Relaxed point defects in K2SiTe5 (I4/mcm)

Each is one defect in a periodic cell, named by the atoms that it adds and removes. Nearby atoms may have rearranged, and its site needn't be the most stable one. Unless it was free, the lattice is the bulk crystal's, which may come from another functional.

Si in place of one K atom (K11Si7Te30, charge -2, atomic moments summing to 0.6 μB), loosely relaxed in r2SCAN:
48
Lattice="4.2576 4.2576 7.6871 -8.5151 8.5151 0 -12.7727 -4.2576 7.6871" pbc="T T T"
Te -11.215 7.093 2.104
Te -5.713 1.45 2.174
Te -1.516 2.792 2.158
Te -7.103 5.805 2.467
Si -4.251 -0.053 3.633
K -4.294 4.117 3.849
Si -0.136 4.229 3.751
Si -9.324 7.864 3.832
K -8.468 0.066 3.852
Si -4.174 8.464 3.882
Si -8.478 4.269 3.971
Te -2.54 1.158 5.102
Te -1.606 5.748 5.2
Te -14.212 7.053 5.217
Te 1.223 2.8 5.333
Te -5.67 7.055 5.408
Te -11.285 1.482 5.461
Te -7.035 2.802 5.485
Te -9.892 5.829 5.457
Te -0.115 4.36 7.493
K -8.275 8.482 7.481
Te -4.299 -0.018 7.561
K -8.538 -0.109 7.743
Te -12.835 0.034 7.693
K -17.032 0.121 7.671
Te -17.028 4.324 7.702
K -13.139 4.278 7.697
Te -4.203 8.517 7.734
Te -8.347 4.179 7.836
K -4.409 4.403 7.767
K -21.061 4.395 7.967
Te -2.863 1.436 9.903
Te -11.368 1.429 9.995
Te -18.404 5.593 10.028
Te -9.81 5.631 9.981
Te -14.329 7.089 10.013
Te -15.512 2.683 10.116
Te -5.664 7.14 10.087
Te -6.986 2.683 10.198
K -12.718 4.322 11.497
K -8.488 8.536 11.477
Si -12.868 8.569 11.475
Si -8.43 4.257 11.615
K -8.638 -0.086 11.663
Te -5.806 1.561 12.94
Te -11.408 7.188 13.037
Te -9.976 2.832 13.097
Te -15.537 5.68 13.1

Si in place of one Te atom (K12Si7Te29, charge +2), loosely relaxed in r2SCAN:
48
Lattice="4.2576 4.2576 7.6871 -8.5151 8.5151 0 -12.7727 -4.2576 7.6871" pbc="T T T"
Te -1.334 2.951 1.86
Te -5.728 1.437 2.15
Te -11.367 7.086 2.114
Te -7.066 5.73 2.505
Si -4.277 -0.006 3.658
K -4.237 4.189 3.782
K -8.626 8.515 3.797
K -8.533 0.062 3.903
K -12.66 4.243 3.895
Si -8.495 4.251 4.031
Te 1.397 2.818 5.23
Te -14.224 7.03 5.184
Te -2.885 1.39 5.269
Te -1.416 5.652 5.253
Te -5.757 7.032 5.286
Te -7.038 2.806 5.529
Te -9.912 5.683 5.575
Te -11.417 1.314 5.813
Te -0.04 4.238 7.521
K -8.111 -0.121 7.684
Si -12.764 -0.003 7.677
Te -17.032 4.25 7.686
K -4.273 4.258 7.683
K -12.877 4.63 7.675
Te -12.724 8.486 7.674
K -8.531 8.515 7.684
Te -4.303 8.539 7.701
K -0.399 8.638 7.687
K -4.158 12.395 7.699
Te -8.469 4.258 7.842
Te -11.443 1.317 9.641
Te -15.613 2.83 9.9
Te -18.497 5.687 9.914
Te -14.131 7.145 10.035
Te -2.757 1.475 10.099
Te -7.092 2.854 10.121
Te -9.904 5.678 10.131
Te -5.63 7.119 10.102
Si -12.783 -0.01 11.379
Si -17.083 4.214 11.441
K -8.548 0.035 11.541
K -12.734 4.214 11.522
Si -12.717 8.545 11.628
Si -8.49 4.266 11.68
Te -15.668 5.619 13.029
Te -11.299 7.07 13.148
Te -5.671 1.421 13.164
Te -9.825 2.923 13.41

Si in place of one Te atom (K12Si7Te29, charge +4), loosely relaxed in r2SCAN:
48
Lattice="4.2576 4.2576 7.6871 -8.5151 8.5151 0 -12.7727 -4.2576 7.6871" pbc="T T T"
Te -1.321 2.982 1.793
Te -11.568 7.31 1.962
Te -5.922 1.482 2.282
Te -7.127 5.703 2.425
Si -4.397 0.099 3.747
K -4.303 4.156 3.726
K -8.637 8.535 3.756
Si -4.384 8.46 3.802
K -12.63 4.313 3.864
K -8.53 0.003 4.04
Si -8.421 4.139 3.964
Te -1.61 5.891 4.832
Te -2.872 1.411 5.273
Te 1.188 2.928 5.266
Te -14.183 7.031 5.273
Te -5.831 6.994 5.265
Te -6.936 2.732 5.447
Te -9.733 5.523 5.691
Te -11.409 1.315 5.823
Te -0.327 4.325 7.579
K -0.478 8.269 7.623
Si -12.751 0.021 7.654
K -4.343 4.229 7.736
Te -16.644 4.61 7.689
K -12.633 4.625 7.708
Te -12.692 8.501 7.68
K -8.533 8.513 7.678
Te -4.372 8.473 7.702
K -4.315 12.354 7.654
K -8.023 0.162 7.788
Te -8.306 4.154 7.819
Te -11.408 1.34 9.587
Te -15.677 2.788 9.898
Te -18.461 5.668 9.882
Te -14.098 7.121 10.016
Te -2.754 1.498 10.096
Te -9.739 5.629 10.097
Te -5.671 7.047 10.141
Te -6.941 2.642 10.436
Si -12.831 0.077 11.274
K -12.609 4.346 11.51
K -8.663 -0.087 11.59
Si -12.646 8.496 11.577
Si -8.431 4.212 11.723
Te -15.705 5.554 13.071
Te -5.68 1.26 13.219
Te -11.195 7.15 13.162
Te -9.82 2.939 13.429

Si in place of one Te atom (K12Si7Te29, charge -2, atomic moments summing to 0.9 μB), relaxed in r2SCAN:
48
Lattice="4.2576 4.2576 7.6871 -8.5151 8.5151 0 -12.7727 -4.2576 7.6871" pbc="T T T"
Te -5.665 1.437 2.317
Te -7.072 5.717 2.328
Te -11.279 7.06 2.343
Te -1.316 2.952 2.451
K -4.224 4.258 3.845
K -8.561 0.034 3.885
Si -4.213 -0.006 3.85
K -12.775 4.198 3.889
Si -8.545 4.298 3.859
K -8.499 8.568 3.855
Te -11.513 1.248 5.334
Te -5.73 7.036 5.319
Te -2.804 1.439 5.421
Te -7.104 2.849 5.402
Te -10.003 5.734 5.373
Te -14.196 7.096 5.398
Te 1.464 2.873 5.519
Te -1.475 5.799 5.481
K -13.014 -3.794 7.645
K -16.556 -0.263 7.643
Te -8.51 4.259 7.63
Te -4.205 0.056 7.704
Te -17.045 4.265 7.685
K -4.169 4.307 7.703
Te 0.025 4.299 7.736
Te -4.283 8.505 7.687
K -8.462 8.596 7.71
Te -12.765 -0.002 7.831
K -8.962 0.279 7.765
K -12.457 3.796 7.756
Te -7.029 2.734 9.912
Te -9.976 5.673 9.869
Te -14.157 7.158 9.933
Te -15.543 2.781 9.994
Te -18.453 5.669 9.961
Te -5.687 7.117 9.97
Te -2.767 1.504 10.106
Si -11.264 1.522 10.241
Si -8.587 4.127 11.361
K -8.446 -0.119 11.512
Si -16.997 4.227 11.499
K -12.868 4.368 11.502
Si -12.658 0.193 11.649
Si -12.81 8.559 11.578
Te -10.18 2.593 12.62
Te -5.756 1.488 13.077
Te -15.639 5.643 13.119
Te -11.371 7.109 13.119

Si in place of one Te atom (K12Si7Te29, charge -4), relaxed in r2SCAN:
48
Lattice="4.2576 4.2576 7.6871 -8.5151 8.5151 0 -12.7727 -4.2576 7.6871" pbc="T T T"
Te -1.502 3.024 1.735
Te -5.659 1.205 2.232
Te -7.068 5.784 2.451
Te -11.291 6.819 2.511
K -4.259 4.15 3.682
K -8.613 8.657 3.704
Si -4.22 -0.161 3.837
K -8.487 0.017 3.868
Si -8.512 4.343 4.027
K -12.792 4.076 4.174
Te -1.625 5.945 4.868
Te 1.15 3.066 5.007
Te -2.865 1.378 5.32
Te -5.735 7.144 5.3
Te -14.284 6.969 5.383
Te -11.134 1.346 5.52
Te -7.033 2.873 5.486
Te -9.906 5.798 5.569
Te -14.883 2.076 6.474
Si -13.061 0.324 7.391
Te -0.116 4.162 7.422
K 3.64 4.034 7.538
Te -16.892 4.141 7.543
K -0.327 8.023 7.537
K -8.509 -0.372 7.604
K -3.92 3.878 7.686
Te -8.288 4.367 7.802
Te -4.292 8.572 7.771
K -8.737 8.927 7.804
K -12.749 4.656 7.868
Te -12.805 8.491 7.897
Te -11.447 1.622 9.488
Te -18.459 5.621 9.784
Te -15.565 2.933 9.882
Te -6.925 2.756 10.038
Te -14.266 7.166 10.015
Te -9.722 5.71 10.05
Te -5.618 7.182 10.068
Te -11.34 9.877 10.272
Si -12.946 0.267 11.037
K -8.691 0.084 11.339
Si -17.026 4.338 11.453
Si -8.321 4.193 11.605
K -12.554 4.521 11.631
Si -12.88 8.438 12.012
Te -15.65 5.814 13.003
Te -6.026 1.563 13.109
Te -9.859 2.795 13.127

Si in place of one Te atom (K12Si7Te29, charge +1, atomic moments summing to 0.5 μB), relaxed in r2SCAN:
48
Lattice="4.2576 4.2576 7.6871 -8.5151 8.5151 0 -12.7727 -4.2576 7.6871" pbc="T T T"
Te -1.351 2.991 1.885
Te -11.375 7.071 2.146
Te -5.719 1.421 2.191
Te -7.042 5.736 2.445
Si -4.277 -0.025 3.706
K -4.226 4.192 3.786
K -8.622 8.552 3.755
K -8.572 0.071 3.931
K -12.679 4.24 3.906
Si -8.488 4.27 3.98
Te -14.257 7.048 5.248
Te -2.885 1.392 5.285
Te 1.38 2.82 5.252
Te -1.411 5.634 5.291
Te -5.757 7.031 5.265
Te -7.05 2.831 5.509
Te -9.905 5.696 5.534
Te -11.509 1.349 5.793
Te -0.025 4.235 7.565
Si -12.468 -0.305 7.692
K -8.222 -0.033 7.701
Te -4.242 0.007 7.688
Te -17.042 4.253 7.687
K -4.272 4.257 7.688
K -12.8 4.552 7.694
K -8.534 8.529 7.675
Te -4.284 8.527 7.685
K -0.302 8.552 7.673
K -4.246 12.485 7.659
Te -8.495 4.272 7.82
Te -11.363 1.343 9.688
Te -15.605 2.838 9.908
Te -18.492 5.717 9.912
Te -14.145 7.16 10.01
Te -2.772 1.497 10.113
Te -7.081 2.888 10.085
Te -9.913 5.68 10.124
Te -5.625 7.118 10.078
Si -12.756 0.019 11.37
Si -17.078 4.23 11.437
K -8.577 0.071 11.528
K -12.724 4.191 11.528
Si -12.74 8.551 11.62
Si -8.527 4.227 11.685
Te -15.68 5.642 13.035
Te -11.32 7.072 13.133
Te -5.71 1.417 13.162
Te -9.848 2.84 13.379

Si in place of one Te atom (K12Si7Te29, charge +3, atomic moments summing to 0.6 μB), loosely relaxed in r2SCAN:
48
Lattice="4.2576 4.2576 7.6871 -8.5151 8.5151 0 -12.7727 -4.2576 7.6871" pbc="T T T"
Te -1.332 2.951 1.845
Te -11.45 7.134 2.088
Te -5.796 1.441 2.2
Te -7.079 5.717 2.451
Si -4.327 0.023 3.702
K -4.264 4.173 3.759
K -8.632 8.516 3.774
Si -4.348 8.471 3.771
K -12.654 4.258 3.889
K -8.534 0.044 3.959
Si -8.465 4.214 3.982
Te -1.486 5.707 5.137
Te 1.337 2.84 5.241
Te -14.216 7.03 5.237
Te -2.884 1.395 5.272
Te -5.792 7.017 5.265
Te -7.004 2.797 5.495
Te -9.846 5.642 5.58
Te -11.427 1.308 5.833
Te -0.118 4.275 7.536
K -0.415 8.4 7.646
Si -12.769 0 7.678
K -8.069 0.082 7.73
K -4.265 4.226 7.698
Te -16.739 4.53 7.688
K -12.689 4.657 7.689
Te -12.715 8.49 7.679
K -8.544 8.52 7.679
Te -4.329 8.507 7.687
K -4.294 12.363 7.677
Te -8.416 4.234 7.832
Te -11.454 1.325 9.627
Te -15.679 2.815 9.866
Te -18.474 5.694 9.891
Te -14.127 7.131 10.025
Te -2.764 1.483 10.115
Te -9.862 5.672 10.139
Te -5.641 7.09 10.101
Te -7.047 2.804 10.227
Si -12.802 0.007 11.357
K -12.71 4.245 11.505
K -8.586 -0.01 11.552
Si -12.7 8.514 11.608
Si -8.487 4.254 11.705
Te -15.68 5.588 13.04
Te -5.69 1.328 13.201
Te -11.269 7.098 13.168
Te -9.837 2.928 13.425

Si in place of one Te atom (K12Si7Te29, charge -1, atomic moments summing to 0.4 μB), relaxed in r2SCAN:
48
Lattice="4.2576 4.2576 7.6871 -8.5151 8.5151 0 -12.7727 -4.2576 7.6871" pbc="T T T"
Te -5.689 1.468 2.315
Te -7.067 5.709 2.331
Te -11.331 7.111 2.296
Te -1.299 2.961 2.464
K -4.199 4.274 3.845
K -8.579 0.022 3.878
Si -4.244 0.026 3.852
K -12.759 4.211 3.891
Si -8.513 4.267 3.856
K -8.516 8.555 3.855
Te -11.522 1.242 5.326
Te -5.732 7.033 5.305
Te -2.814 1.442 5.419
Te -7.076 2.823 5.403
Te -9.952 5.677 5.426
Te -14.195 7.101 5.395
Te 1.5 2.84 5.53
Te -1.403 5.745 5.555
K -13.008 -3.784 7.647
K -16.538 -0.244 7.649
Te -8.517 4.265 7.628
Te -4.205 0.06 7.707
Te -17.05 4.274 7.682
K -4.185 4.3 7.704
Te 0.029 4.289 7.738
Te -4.281 8.498 7.683
K -8.465 8.582 7.709
Te -12.766 -0.004 7.834
K -8.977 0.254 7.756
K -12.469 3.785 7.761
Te -7.095 2.784 9.832
Te -15.607 2.842 9.913
Te -10.008 5.703 9.868
Te -14.149 7.164 9.944
Te -18.486 5.706 9.964
Te -5.679 7.116 9.974
Te -2.763 1.506 10.116
Si -11.256 1.525 10.25
Si -8.619 4.156 11.355
K -8.424 -0.102 11.515
Si -17.037 4.255 11.492
K -12.89 4.35 11.506
Si -12.775 8.535 11.578
Si -12.611 0.164 11.658
Te -10.178 2.598 12.616
Te -5.701 1.438 13.138
Te -15.648 5.633 13.104
Te -11.347 7.086 13.125

Te in place of one K atom (K11Si6Te31, charge +1), relaxed in r2SCAN:
48
Lattice="4.2576 4.2576 7.6871 -8.5151 8.5151 0 -12.7727 -4.2576 7.6871" pbc="T T T"
Te -5.696 1.511 2.296
Te -1.307 2.76 2.468
Te -11.253 7.258 2.457
Te -7.117 5.818 2.595
Te -8.584 8.578 2.79
Si -4.313 0.142 3.948
K -4.21 4.256 3.919
Si -4.252 8.408 3.891
Si 0.123 4.227 4.034
Si -8.611 4.254 4
Te -14.28 7.063 5.293
Te -11.488 1.345 5.469
Te -7.1 2.831 5.461
Te 1.536 2.789 5.545
Te -10.069 5.609 5.549
Te -5.683 7.033 5.484
Te -2.945 1.506 5.565
Te -1.368 5.604 5.555
K -8.61 8.476 7.042
K -8.441 0.111 7.632
Te -12.747 -0.132 7.73
Te -4.359 0 7.72
Te -17.132 4.232 7.671
Te -8.573 4.215 7.743
K -12.825 4.328 7.67
K -4.408 4.288 7.741
Te 0.17 4.337 7.804
Te -4.244 8.582 7.756
Te -15.653 2.777 9.941
Te -2.877 1.455 9.989
Te -7.092 2.814 9.964
Te -10.009 5.649 9.99
Te -14.21 7.047 9.985
Te -5.69 7.174 10.005
Te -11.299 1.412 10.105
Te -18.543 5.598 10.093
K -8.469 -0.072 11.443
K -8.544 8.486 11.422
K -12.819 4.209 11.526
Si -8.57 4.2 11.506
K -4.327 4.319 11.525
Si -12.813 8.504 11.535
Te -10.005 2.708 12.998
Te -5.687 1.439 13.1
Te -15.583 5.577 13.091
Te -11.379 7.104 13.12
K -8.382 -0.06 14.872
K -12.75 4.216 15.33

Te in place of one K atom (K11Si6Te31, charge +3), relaxed in r2SCAN:
48
Lattice="4.2576 4.2576 7.6871 -8.5151 8.5151 0 -12.7727 -4.2576 7.6871" pbc="T T T"
Te -5.686 1.469 2.15
Te -1.384 2.663 2.237
Te -11.243 7.186 2.252
Te -7.099 5.982 2.577
Si -4.394 -0.015 3.73
K -8.565 0.089 3.846
Si -0.005 4.129 3.816
K -4.249 4.21 3.811
K -12.703 4.23 3.914
Te -9.099 8.441 3.861
Si -8.435 4.331 3.993
Te -14.293 7.008 5.223
Te -2.78 1.232 5.316
Te 1.342 2.574 5.315
Te -5.74 7.108 5.371
Te -11.467 1.34 5.485
Te -7.023 2.856 5.497
Te -1.44 5.471 5.466
Te -9.858 5.826 5.54
K -21.077 4.232 7.646
Te 0.173 4.271 7.576
Te -12.723 -0.194 7.665
K -8.598 -0.161 7.683
Te -17.078 4.257 7.65
K -12.957 4.319 7.739
Te -12.666 8.382 7.684
K -8.339 8.411 7.736
Te -4.258 8.624 7.709
Te -8.392 4.447 7.806
K -4.428 4.52 7.763
Te -15.656 2.803 9.929
Te -7.189 2.867 9.944
Te -14.171 7.2 9.894
Te -11.352 1.375 10.044
Te -2.752 1.481 9.993
Te -18.534 5.647 9.959
Te -10.002 5.719 10.019
Te -5.602 7.245 10.084
K -8.517 -0.061 11.503
Si -17.061 4.24 11.479
K -12.866 4.207 11.522
Si -12.732 8.549 11.526
Si -8.624 4.229 11.555
Te -10.037 2.701 13.029
Te -15.646 5.642 13.045
Te -5.666 1.434 13.067
Te -11.344 7.066 13.05
K -12.845 4.408 15.292

Te in place of one K atom (K11Si6Te31, charge -1), loosely relaxed in r2SCAN:
48
Lattice="4.2576 4.2576 7.6871 -8.5151 8.5151 0 -12.7727 -4.2576 7.6871" pbc="T T T"
Te -6.895 5.504 2.13
Te -5.824 1.516 2.254
Te -1.396 2.851 2.255
Te -11.435 7.332 2.362
Te -9.111 7.997 3.56
Si -8.338 4.202 3.787
K -4.213 4.227 3.826
Si -0.036 4.274 3.849
Si -4.486 0.164 3.93
Te -5.814 7.058 5.16
Te -7.045 2.689 5.339
Te -14.351 7.042 5.344
Te -11.391 1.453 5.413
Te 1.363 2.878 5.413
Te -1.508 5.738 5.372
Te -3.102 1.525 5.549
Te -9.518 5.765 5.471
K -8.602 8.738 7.222
Te -8.663 3.813 7.621
Te -0.037 4.523 7.625
Te -4.287 8.396 7.63
Te -4.448 0.008 7.734
K -16.747 0.108 7.684
Te -12.772 0.056 7.706
K -12.853 4.157 7.745
K -4.806 4.345 7.719
Te -16.945 4.386 7.669
K -8.548 0.036 7.806
K -20.915 4.152 7.905
Te -9.835 5.536 9.855
Te -2.882 1.495 9.974
Te -18.368 5.677 9.965
Te -5.712 7.168 10.013
Te -11.296 1.475 10.079
Te -15.44 2.76 10.07
Te -14.234 7.077 10.072
Te -6.986 2.598 10.279
Si -16.957 4.198 11.488
Si -8.478 4.186 11.545
K -4.335 4.302 11.54
K -8.474 8.566 11.461
K -12.7 4.322 11.563
Si -12.785 8.535 11.554
K -8.547 -0.101 11.702
Te -11.282 7.156 13.042
Te -5.695 1.478 13.135
Te -9.975 2.796 13.1
Te -15.581 5.575 13.158

Te in place of one K atom (K11Si6Te31, charge -3), loosely relaxed in r2SCAN:
48
Lattice="4.2576 4.2576 7.6871 -8.5151 8.5151 0 -12.7727 -4.2576 7.6871" pbc="T T T"
K -8.437 8.134 0.284
Te -6.766 5.555 2.225
Te -1.166 2.868 2.329
Te -5.726 1.402 2.387
Si -4.331 -0.275 3.717
Te -8.933 8.534 3.7
Si -8.351 4.313 3.804
K -8.563 0.082 3.964
K -4.003 3.998 3.971
Te -9.581 6.075 5.19
Te -5.507 6.928 5.169
Te -2.631 0.845 5.344
Te -14.401 6.978 5.276
Te -11.391 1.631 5.398
Te -7.064 2.843 5.445
Te -1.39 5.833 5.363
Te 1.474 3.006 5.556
K -7.93 8.447 7.234
Te -4.738 0.222 7.549
Te -8.874 3.946 7.602
Te -17.058 4.381 7.641
Te -4.053 8.364 7.554
K -16.902 -0.065 7.715
Te -12.677 0.223 7.709
Te -0.119 4.413 7.682
K -12.979 4.52 7.675
K -8.49 0.2 7.89
K -4.642 4.356 7.883
Te -7.433 11.061 9.67
Te -3.125 1.409 9.895
Te -15.413 2.768 9.892
Te -9.938 5.627 9.858
Te -18.386 5.704 9.98
Te -11.198 1.587 10.09
Te -5.69 7.146 10.141
Te -14.48 6.992 10.25
Te -6.973 2.755 10.265
Si -16.884 4.191 11.38
K -8.678 8.48 11.381
K -12.693 4.326 11.515
Si -8.47 4.328 11.521
Si -12.659 0.13 11.599
Si -12.98 8.534 11.559
K -8.572 0.039 11.732
Te -15.52 5.632 13.044
Te -9.91 2.955 13.143
Te -11.438 7.169 13.062
Te -5.787 1.532 13.189

Te in place of one K atom (K11Si6Te31, charge +2, atomic moments summing to 0.6 μB), loosely relaxed in r2SCAN:
48
Lattice="4.2576 4.2576 7.6871 -8.5151 8.5151 0 -12.7727 -4.2576 7.6871" pbc="T T T"
K -8.409 8.403 0.111
Te -11.459 7.029 2.02
Te -5.769 1.466 2.243
Te -1.326 2.687 2.299
Te -6.956 5.892 2.531
Si -4.401 -0.138 3.625
K -4.171 4.141 3.807
Si 0.007 4.221 3.845
K -8.585 0.069 3.887
K -12.672 4.227 3.855
Si -8.343 4.32 3.954
Te -9.048 8.38 3.998
Te -2.786 1.091 5.246
Te -14.318 6.935 5.169
Te -1.477 5.638 5.339
Te -5.656 7.038 5.343
Te -9.797 5.865 5.427
Te -11.433 1.399 5.503
Te 1.39 2.807 5.462
Te -6.989 2.869 5.544
Te 0.017 4.342 7.584
K -8.717 -0.244 7.725
Te -12.747 -0.129 7.713
Te -17.131 4.256 7.677
K -12.974 4.307 7.72
K -4.283 4.527 7.743
Te -12.696 8.301 7.683
K -8.193 8.424 7.658
Te -4.189 8.581 7.697
Te -8.346 4.448 7.806
Te -15.664 2.844 9.861
Te -7.184 2.894 9.95
Te -14.225 7.194 9.916
Te -11.333 1.432 10.031
Te -2.795 1.432 10.026
Te -18.596 5.648 10.027
Te -9.962 5.762 10.028
Te -5.532 7.231 10.064
K -8.555 -0.031 11.542
Si -17.054 4.257 11.472
K -12.815 4.277 11.491
Si -8.596 4.287 11.579
Si -12.803 8.554 11.559
Te -10.021 2.767 13.049
Te -15.631 5.662 13.02
Te -5.766 1.446 13.052
Te -11.392 7.106 13.116
K -12.904 4.332 15.306

Te in place of one Si atom (K12Si5Te31, charge +2), relaxed in r2SCAN:
48
Lattice="4.2576 4.2576 7.6871 -8.5151 8.5151 0 -12.7727 -4.2576 7.6871" pbc="T T T"
Te -1.882 2.393 1.636
Te -6.891 5.754 2.45
Te -11.4 7.113 2.378
Te -5.685 1.441 2.595
Si -8.407 4.22 3.842
K -8.55 8.713 3.779
Te -0.199 4.2 3.958
K -3.936 4.25 3.951
Si -4.211 -0.025 4.099
Te -5.78 6.997 5.069
Te -9.914 5.623 5.312
Te -11.416 1.334 5.394
Te -7.012 2.753 5.385
Te -14.22 6.989 5.485
Te -2.727 1.391 5.576
Te 1.483 2.831 5.662
Te -2.039 6.301 6.583
Te -3.969 8.263 7.496
Te -12.919 -0.081 7.554
K -21.018 4.284 7.593
Te -17.007 4.275 7.589
K -8.689 8.176 7.647
K -8.531 -0.019 7.651
K -16.94 0.454 7.689
Te -8.621 4.136 7.68
K -12.812 4.275 7.684
K -4.494 3.831 7.792
Te -12.753 8.448 7.817
Te 0.274 4.805 8.141
Te -18.489 5.725 9.804
Te -7.167 2.77 9.921
Te -15.535 2.86 9.884
Te -10.035 5.6 9.916
Te -5.491 7.099 9.874
Te -11.377 1.468 9.96
Te -14.204 7.079 9.969
Te -2.775 1.425 10.083
Si -17.065 4.271 11.319
K -8.611 -0.023 11.467
Si -8.564 4.218 11.472
K -8.458 8.411 11.478
Si -12.774 8.475 11.544
K -4.33 4.199 11.563
K -12.903 4.16 11.66
Te -15.752 5.716 12.949
Te -10.014 2.772 12.998
Te -11.31 7.043 13.037
Te -5.708 1.376 13.089

Te in place of one Si atom (K12Si5Te31, charge -2), relaxed in r2SCAN:
48
Lattice="4.2576 4.2576 7.6871 -8.5151 8.5151 0 -12.7727 -4.2576 7.6871" pbc="T T T"
Te -1.735 2.539 1.54
Te -5.707 1.36 2.399
Te -7.003 5.783 2.451
Te -11.266 7.021 2.555
K -4.108 4.196 3.793
K -8.507 0.005 3.88
Si -4.254 -0.011 3.941
K -12.768 4.227 3.913
Si -8.476 4.311 3.92
K -8.576 8.849 3.885
Te -11.286 1.442 5.3
Te -5.677 7.038 5.295
Te -7.034 2.853 5.434
Te -2.867 1.443 5.514
Te -9.881 5.755 5.485
Te -14.253 7.027 5.468
Te 1.701 2.615 5.861
Te -1.512 5.697 5.944
Te -12.808 0 7.509
Te -8.412 4.308 7.63
K -8.496 -0.001 7.699
Te 0.11 3.995 7.681
K -4.319 4.234 7.735
Te -17.134 4.278 7.672
K -12.608 4.283 7.675
Te -4.166 8.494 7.692
K -0.239 8.543 7.69
Te -12.799 8.484 7.786
K -8.265 8.617 7.77
K -4.257 12.487 7.77
Te -11.161 1.594 9.658
Te -15.633 2.834 9.828
Te -6.99 2.787 9.93
Te -9.901 5.775 9.904
Te -18.514 5.731 9.981
Te -14.221 7.087 10.007
Te -5.592 7.174 9.982
Te -2.813 1.428 10.11
Te -13.305 0.305 11.163
Si -17.032 4.255 11.432
Si -8.438 4.3 11.382
K -12.784 4.16 11.48
K -8.647 -0.021 11.58
Si -12.835 8.525 11.61
Te -9.919 2.886 12.886
Te -15.572 5.611 12.998
Te -5.797 1.455 13.087
Te -11.415 7.077 13.158

Te in place of one Si atom (K12Si5Te31, charge +1, atomic moments summing to 0.6 μB), loosely relaxed in r2SCAN:
48
Lattice="4.2576 4.2576 7.6871 -8.5151 8.5151 0 -12.7727 -4.2576 7.6871" pbc="T T T"
Te -1.754 2.522 1.718
Te -6.956 5.747 2.421
Te -11.376 7.071 2.356
Te -5.672 1.459 2.486
K -8.559 8.638 3.783
Si -8.451 4.245 3.858
Te -0.252 4.194 3.877
K -4.025 4.258 3.936
Si -4.218 -0.055 3.984
Te -5.724 7.038 5.21
Te -11.356 1.36 5.367
Te -7.031 2.772 5.375
Te -9.928 5.618 5.417
Te -14.232 7 5.445
Te -2.785 1.387 5.499
Te 1.46 2.844 5.633
Te -1.868 6.107 6.386
Te -12.879 -0.061 7.561
K -8.499 -0.023 7.647
Te -17.021 4.256 7.621
Te -4.182 8.479 7.604
K -17.059 0.355 7.743
K -21.101 4.168 7.663
K -12.821 4.247 7.694
Te -8.585 4.164 7.667
K -8.598 8.34 7.672
K -4.486 3.947 7.77
Te -12.768 8.459 7.779
Te 0.138 4.758 7.939
Te -18.467 5.7 9.835
Te -11.352 1.47 9.918
Te -15.556 2.819 9.918
Te -9.993 5.591 9.922
Te -5.561 7.119 9.908
Te -7.102 2.749 9.959
Te -14.183 7.063 9.972
Te -2.785 1.421 10.091
Si -17.043 4.254 11.38
K -8.567 -0.027 11.494
Si -8.505 4.211 11.48
K -4.304 4.215 11.55
K -8.473 8.424 11.528
K -12.871 4.148 11.644
Si -12.771 8.465 11.56
Te -9.974 2.783 13.025
Te -15.694 5.693 12.982
Te -5.704 1.362 13.122
Te -11.334 7.017 13.071

Te in place of one Si atom (K12Si5Te31, charge -1, atomic moments summing to 0.6 μB), relaxed in r2SCAN:
48
Lattice="4.2576 4.2576 7.6871 -8.5151 8.5151 0 -12.7727 -4.2576 7.6871" pbc="T T T"
Te -1.678 2.58 1.635
Te -5.723 1.414 2.414
Te -7.001 5.783 2.448
Te -11.318 7.068 2.446
K -4.095 4.209 3.827
K -8.53 0 3.878
Si -4.264 0.001 3.928
K -12.75 4.244 3.887
Si -8.474 4.296 3.903
K -8.556 8.757 3.872
Te -11.311 1.437 5.306
Te -5.692 7.049 5.301
Te -7.038 2.848 5.437
Te -14.247 7.026 5.442
Te -2.854 1.416 5.508
Te -9.886 5.727 5.469
Te 1.604 2.674 5.845
Te -1.562 5.796 5.915
Te -12.776 -0.004 7.482
Te -8.459 4.29 7.636
K -8.458 -0.023 7.689
Te -17.086 4.24 7.664
K -4.294 4.239 7.731
Te 0.031 4.167 7.746
K -12.659 4.307 7.673
K -8.361 8.543 7.743
Te -4.192 8.522 7.68
K -0.212 8.59 7.702
K -4.213 12.511 7.739
Te -12.799 8.482 7.783
Te -11.175 1.568 9.645
Te -15.602 2.826 9.884
Te -7.03 2.814 9.901
Te -9.942 5.77 9.913
Te -18.492 5.71 9.964
Te -14.222 7.087 10.01
Te -5.605 7.17 9.973
Te -2.816 1.435 10.107
Te -13.092 0.119 11.258
Si -17.029 4.25 11.445
Si -8.469 4.301 11.383
K -12.788 4.165 11.509
K -8.622 -0.027 11.56
Si -12.808 8.5 11.599
Te -9.918 2.861 12.898
Te -15.595 5.634 13.016
Te -5.747 1.402 13.137
Te -11.372 7.058 13.136
